Relaxed structures: CoB

Films of CoB with (110) faces were cut to different thicknesses. Each has the bulk's composition, and bare surfaces. The in-plane lattice was held at the bulk's, and all atoms relaxed.

CoB (I41/amd), relaxed in r2SCAN+rVV10:
{"group": "I4_1/amd", "origin": 2, "cell": {"a": 2.924, "c": 14.229}, "sites": [["B", "8e", 0, 0.25, 0.0369], ["Co", "8e", 0, 0.25, 0.1799]]}

The (110) surface of CoB (I41/amd), 4.1 Å film, relaxed in r2SCAN:
16
Lattice="4.1432 0 0 -2.0716 7.1224 0 0 0 16.0933" pbc="T T F"
B 2.015 2.363 6.613
B 0.057 4.759 6.613
Co -0.024 2.79 6.71
Co 2.095 4.332 6.71
B 3.114 1.208 7.365
B -1.042 5.915 7.365
Co 1.047 0.797 7.513
Co 1.024 6.325 7.513
Co 2.06 2.764 8.58
Co 0.011 4.358 8.58
B -0.006 2.353 8.729
B 2.078 4.769 8.729
Co 3.131 0.771 9.384
Co -1.06 6.352 9.384
B 1.092 1.198 9.48
B 0.979 5.925 9.48

The (110) surface of CoB (I41/amd), 4.1 Å film, relaxed in PBEsol:
16
Lattice="4.1244 0 0 -2.0622 7.148 0 0 0 16.0933" pbc="T T F"
B 2.009 2.376 6.618
B 0.054 4.772 6.618
Co -0.024 2.802 6.725
Co 2.087 4.347 6.725
B 3.099 1.205 7.356
B -1.037 5.943 7.356
Co 1.045 0.8 7.507
Co 1.018 6.348 7.507
Co 2.049 2.774 8.586
Co 0.013 4.374 8.586
B -0.006 2.369 8.737
B 2.068 4.779 8.737
Co 3.118 0.772 9.369
Co -1.055 6.376 9.369
B 1.085 1.198 9.475
B 0.977 5.95 9.475

The (110) surface of CoB (I41/amd), 4.1 Å film, relaxed in r2SCAN+rVV10:
16
Lattice="4.1348 0 0 -2.0674 7.1143 0 0 0 16.0933" pbc="T T F"
B 2.01 2.359 6.609
B 0.057 4.755 6.609
Co -0.024 2.787 6.71
Co 2.091 4.327 6.71
B 3.107 1.204 7.363
B -1.04 5.91 7.363
Co 1.044 0.797 7.516
Co 1.023 6.318 7.516
Co 2.057 2.761 8.578
Co 0.01 4.354 8.578
B -0.006 2.353 8.731
B 2.074 4.762 8.731
Co 3.125 0.77 9.383
Co -1.057 6.344 9.383
B 1.091 1.198 9.485
B 0.977 5.916 9.485

The (110) surface of CoB (I41/amd), 5.2 Å film, relaxed in r2SCAN:
20
Lattice="4.1432 0 0 -2.0716 7.1224 0 0 0 17.1244" pbc="T T F"
B 2.013 2.354 6.552
Co -0.021 2.786 6.643
Co 2.092 4.336 6.643
B 0.058 4.768 6.552
B 3.089 1.218 7.415
B -1.017 5.905 7.415
Co 1.052 0.805 7.584
Co 1.02 6.318 7.584
B 0 2.276 8.562
Co 2.072 2.759 8.562
Co 0 4.364 8.562
B 2.072 4.847 8.562
Co 3.092 0.805 9.541
Co -1.02 6.318 9.541
B 1.055 1.218 9.71
B 1.017 5.905 9.71
Co 0.021 2.786 10.481
Co 2.051 4.336 10.481
B 2.13 2.354 10.572
B -0.058 4.768 10.572

The (110) surface of CoB (I41/amd), 5.2 Å film, relaxed in PBEsol:
20
Lattice="4.1244 0 0 -2.0622 7.148 0 0 0 17.1244" pbc="T T F"
B 2.005 2.364 6.558
Co -0.023 2.795 6.649
Co 2.085 4.353 6.649
B 0.057 4.784 6.558
B 3.075 1.218 7.42
B -1.013 5.93 7.42
Co 1.043 0.804 7.589
Co 1.019 6.344 7.589
B 0 2.29 8.562
Co 2.062 2.77 8.562
Co 0 4.378 8.562
B 2.062 4.858 8.562
Co 3.081 0.804 9.535
Co -1.019 6.344 9.535
B 1.05 1.218 9.704
B 1.013 5.93 9.704
Co 0.023 2.795 10.475
Co 2.04 4.353 10.475
B 2.12 2.364 10.567
B -0.057 4.784 10.567

The (110) surface of CoB (I41/amd), 5.2 Å film, relaxed in r2SCAN+rVV10:
20
Lattice="4.1348 0 0 -2.0674 7.1143 0 0 0 17.1244" pbc="T T F"
B 2.008 2.35 6.55
B 0.059 4.764 6.55
Co -0.021 2.783 6.644
Co 2.088 4.331 6.644
B 3.083 1.215 7.414
B -1.016 5.9 7.414
Co 1.049 0.803 7.586
Co 1.019 6.311 7.586
B 0 2.275 8.562
Co 2.067 2.756 8.562
Co 0 4.358 8.562
B 2.067 4.839 8.562
Co 3.086 0.803 9.538
Co -1.019 6.311 9.538
B 1.052 1.215 9.711
B 1.016 5.9 9.711
Co 0.021 2.783 10.48
Co 2.047 4.331 10.48
B 2.126 2.35 10.574
B -0.059 4.764 10.574

The (110) surface of CoB (I41/amd), 6.2 Å film, relaxed in r2SCAN:
24
Lattice="4.1432 0 0 -2.0716 7.1224 0 0 0 18.1555" pbc="T T F"
B 2.013 2.363 6.583
Co -0.028 2.798 6.64
Co 2.099 4.324 6.64
B 0.058 4.76 6.583
B 3.097 1.227 7.387
B -1.026 5.895 7.387
Co 1.055 0.812 7.565
Co 1.017 6.31 7.565
B -0.025 2.309 8.56
B 2.097 4.813 8.56
Co 2.051 2.774 8.661
Co 0.02 4.349 8.661
Co 3.128 0.788 9.495
Co -1.056 6.335 9.495
B 1.061 1.252 9.596
B 1.011 5.87 9.596
Co -0.019 2.749 10.591
Co 2.091 4.373 10.591
B 2.082 2.334 10.769
B -0.01 4.788 10.769
Co 1.063 0.763 11.515
Co 1.008 6.359 11.515
B 3.166 1.199 11.572
B -1.094 5.924 11.572

The (110) surface of CoB (I41/amd), 6.2 Å film, relaxed in PBEsol:
24
Lattice="4.1244 0 0 -2.0622 7.148 0 0 0 18.1555" pbc="T T F"
B 2.004 2.372 6.593
B 0.058 4.776 6.593
Co -0.028 2.809 6.653
Co 2.09 4.339 6.653
B 3.085 1.225 7.388
B -1.023 5.923 7.388
Co 1.049 0.813 7.568
Co 1.013 6.335 7.568
B -0.026 2.32 8.565
B 2.089 4.828 8.565
Co 2.041 2.784 8.662
Co 0.021 4.364 8.662
Co 3.114 0.79 9.493
Co -1.052 6.358 9.493
B 1.057 1.254 9.59
B 1.005 5.894 9.59
Co -0.018 2.761 10.587
Co 2.08 4.387 10.587
B 2.07 2.349 10.767
B -0.008 4.799 10.767
Co 1.059 0.765 11.503
Co 1.003 6.383 11.503
B 3.151 1.202 11.563
B -1.089 5.946 11.563

The (110) surface of CoB (I41/amd), 6.2 Å film, relaxed in r2SCAN+rVV10:
24
Lattice="4.1348 0 0 -2.0674 7.1143 0 0 0 18.1555" pbc="T T F"
B 2.009 2.358 6.581
Co -0.028 2.795 6.642
Co 2.095 4.319 6.642
B 0.059 4.756 6.581
B 3.091 1.224 7.387
B -1.024 5.891 7.387
Co 1.052 0.811 7.567
Co 1.015 6.304 7.567
B -0.025 2.307 8.561
B 2.093 4.807 8.561
Co 2.048 2.771 8.66
Co 0.019 4.344 8.66
Co 3.12 0.786 9.496
Co -1.053 6.328 9.496
B 1.059 1.25 9.595
B 1.008 5.865 9.595
Co -0.018 2.747 10.588
Co 2.086 4.368 10.588
B 2.077 2.334 10.769
B -0.01 4.781 10.769
Co 1.061 0.762 11.513
Co 1.006 6.352 11.513
B 3.16 1.199 11.575
B -1.092 5.916 11.575
